Relaxed surfaces of ScPd7 (I4/mmm)

Miller indices refer to the conventional cell with roughly a = 3.9 Å, c = 15.8 Å. A slab's termination, or an adsorbate's site, needn't be the most stable one. Unless it was free, the lattice is the bulk crystal's, which may come from another functional.

A (114) slab (35 Pd and 5 Sc atoms), relaxed in r2SCAN:
40
Lattice="5.5473 0 0 2.7737 9.6973 0 0 0 24.0238" pbc="T T F"
Pd 2.774 4.905 7.428
Pd 2.774 0.046 7.507
Pd 5.547 0.082 7.541
Pd 1.389 2.485 7.452
Pd 4.159 2.485 7.452
Sc 5.547 4.986 7.517
Pd 4.166 7.335 7.504
Pd 6.928 7.335 7.504
Sc 2.774 3.328 9.663
Pd 5.547 3.332 9.696
Pd 4.162 5.759 9.721
Pd 6.933 5.759 9.721
Pd 1.391 0.911 9.773
Pd 4.157 0.911 9.773
Pd 2.774 8.176 9.772
Pd 5.547 8.2 9.794
Pd 2.774 1.764 12.012
Sc 5.547 1.764 12.012
Pd 1.388 4.178 11.971
Pd 4.159 4.178 11.971
Pd 2.774 6.64 12.027
Pd 5.547 6.585 11.997
Pd 4.162 9.047 12.053
Pd 6.933 9.047 12.053
Pd 2.774 5.025 14.23
Pd 5.547 0.196 14.328
Pd 1.391 2.618 14.251
Pd 4.157 2.618 14.251
Pd 5.547 5.049 14.252
Pd 4.159 7.466 14.303
Pd 6.935 7.466 14.303
Sc 2.774 0.201 14.361
Pd 5.547 3.446 16.483
Pd 2.774 3.482 16.517
Pd 4.155 5.89 16.52
Pd 6.94 5.89 16.52
Sc 2.774 8.239 16.507
Pd 1.389 1.043 16.572
Pd 4.159 1.043 16.572
Pd 5.547 8.321 16.596

A (001) slab (14 Pd and 2 Sc atoms), relaxed in r2SCAN with the first 8 atoms held:
16
Lattice="3.9225 0 0 0 3.9225 0 0 0 28.8377" pbc="T T F"
Sc 0 0 11.448
Pd 1.961 1.961 11.448
Pd 1.961 0 13.434
Pd 0 1.961 13.434
Pd 0 0 15.446
Pd 1.961 1.961 15.404
Pd 1.961 0 17.416
Pd 0 1.961 17.416
Pd 0 0 7.491
Pd 1.961 1.961 7.528
Pd 1.961 0 9.466
Pd 0 1.961 9.466
Pd 0 0 19.407
Sc 1.961 1.961 19.424
Pd 1.961 0 21.365
Pd 0 1.961 21.365

A (116) slab (84 Pd and 12 Sc atoms), relaxed in r2SCAN:
96
Lattice="5.5473 0 0 0 23.0221 0 0 0 26.4294" pbc="T T F"
Pd 0 8.313 7.596
Pd 2.774 8.297 7.614
Pd 1.391 10.655 7.982
Pd 4.156 10.655 7.982
Pd 1.389 22.216 8.009
Pd 4.159 22.216 8.009
Pd 0 1.542 8.407
Pd 0 13.002 8.42
Sc 2.774 1.55 8.526
Sc 2.774 13.054 8.508
Pd 1.398 3.862 8.91
Pd 4.15 3.862 8.91
Pd 1.393 15.349 8.948
Pd 4.154 15.349 8.948
Pd 2.774 6.201 9.293
Pd 0 6.249 9.351
Pd 2.774 17.681 9.428
Pd 0 17.717 9.464
Pd 1.394 20.075 9.789
Pd 4.153 20.075 9.789
Pd 1.394 8.605 9.93
Pd 4.154 8.605 9.93
Sc 0 11.004 10.308
Sc 0 22.525 10.303
Pd 2.774 22.474 10.331
Pd 2.774 11.001 10.351
Pd 1.388 1.868 10.814
Pd 4.159 1.868 10.814
Pd 1.389 13.367 10.827
Pd 4.159 13.367 10.827
Pd 0 4.234 11.281
Pd 2.774 4.262 11.301
Pd 0 15.73 11.336
Pd 2.774 15.748 11.365
Pd 1.391 6.605 11.761
Pd 4.156 6.605 11.761
Pd 1.392 18.122 11.815
Pd 4.156 18.122 11.815
Pd 0 20.487 12.206
Sc 2.774 20.464 12.204
Pd 0 8.998 12.283
Sc 2.774 9.001 12.305
Pd 1.384 11.369 12.74
Pd 4.164 11.369 12.74
Pd 1.386 22.861 12.698
Pd 4.161 22.861 12.698
Pd 0 2.244 13.223
Pd 2.774 2.203 13.182
Pd 2.774 13.725 13.206
Pd 0 13.766 13.247
Pd 1.39 4.6 13.69
Pd 4.157 4.6 13.69
Pd 1.388 16.13 13.732
Pd 4.16 16.13 13.732
Sc 0 6.968 14.125
Pd 2.774 6.972 14.147
Sc 0 18.528 14.226
Pd 2.774 18.505 14.223
Pd 1.382 20.87 14.614
Pd 4.165 20.87 14.614
Pd 1.382 9.365 14.668
Pd 4.165 9.365 14.668
Pd 0 0.222 15.065
Pd 2.774 0.239 15.094
Pd 0 11.707 15.128
Pd 2.774 11.735 15.149
Pd 1.385 2.602 15.602
Pd 4.162 2.602 15.602
Pd 1.385 14.101 15.615
Pd 4.162 14.101 15.615
Pd 0 4.968 16.078
Sc 2.774 4.966 16.122
Pd 0 16.517 16.099
Sc 2.774 16.467 16.127
Pd 1.38 7.364 16.499
Pd 4.167 7.364 16.499
Pd 1.379 18.916 16.641
Pd 4.168 18.916 16.641
Pd 0 21.31 17.002
Pd 2.774 21.275 16.965
Pd 2.774 9.72 17.078
Pd 0 9.768 17.136
Pd 1.38 0.621 17.481
Pd 4.167 0.621 17.481
Pd 1.376 12.107 17.52
Pd 4.171 12.107 17.52
Sc 0 2.916 17.922
Sc 0 14.419 17.903
Pd 2.774 2.967 18.01
Pd 2.774 14.428 18.023
Pd 1.383 5.315 18.448
Pd 4.165 5.315 18.448
Pd 1.385 16.775 18.42
Pd 4.162 16.775 18.42
Pd 0 7.673 18.815
Pd 2.774 7.656 18.833

A (112) slab (56 Pd and 8 Sc atoms), relaxed in r2SCAN:
64
Lattice="5.5473 0 0 0 16.8474 0 0 0 25.3896" pbc="T T F"
Pd 0 11.127 7.605
Pd 2.774 11.194 7.642
Pd 1.374 0.456 8.235
Pd 4.173 0.456 8.235
Pd 1.381 8.849 8.168
Pd 4.166 8.849 8.168
Pd 2.774 6.543 8.75
Sc 0 6.626 8.806
Pd 2.774 15 8.769
Sc 0 15.072 8.824
Pd 1.386 4.259 9.397
Pd 4.161 4.259 9.397
Pd 1.375 12.735 9.372
Pd 4.172 12.735 9.372
Pd 0 1.991 10.059
Pd 2.774 1.973 10.067
Pd 2.774 10.346 10.129
Pd 0 10.37 10.128
Pd 1.386 7.981 10.73
Pd 4.161 7.981 10.73
Pd 1.388 16.461 10.767
Pd 4.16 16.461 10.767
Sc 2.774 5.642 11.334
Sc 2.774 14.119 11.338
Pd 0 5.653 11.366
Pd 0 14.106 11.375
Pd 1.386 3.345 12.067
Pd 4.162 3.345 12.067
Pd 1.387 11.8 12.051
Pd 4.16 11.8 12.051
Pd 0 0.989 12.712
Pd 2.774 1.037 12.732
Pd 0 9.417 12.658
Pd 2.774 9.466 12.678
Pd 1.388 7.109 13.323
Pd 4.159 7.109 13.323
Pd 1.387 15.502 13.339
Pd 4.161 15.502 13.339
Pd 2.774 4.802 14.023
Pd 2.774 13.195 14.014
Sc 0 4.812 14.055
Sc 0 13.183 14.051
Pd 1.386 10.841 14.622
Pd 4.161 10.841 14.622
Pd 1.387 2.474 14.659
Pd 4.16 2.474 14.659
Pd 0 0.109 15.26
Pd 2.774 0.085 15.261
Pd 0 8.482 15.322
Pd 2.774 8.464 15.331
Pd 1.387 6.196 15.992
Pd 4.16 6.196 15.992
Pd 1.399 14.567 16.018
Pd 4.149 14.567 16.018
Sc 2.774 3.829 16.584
Pd 0 3.912 16.64
Sc 2.774 12.23 16.565
Pd 0 12.302 16.62
Pd 1.392 1.606 17.222
Pd 4.155 1.606 17.222
Pd 1.399 9.999 17.154
Pd 4.148 9.999 17.154
Pd 0 16.108 17.747
Pd 2.774 16.175 17.785
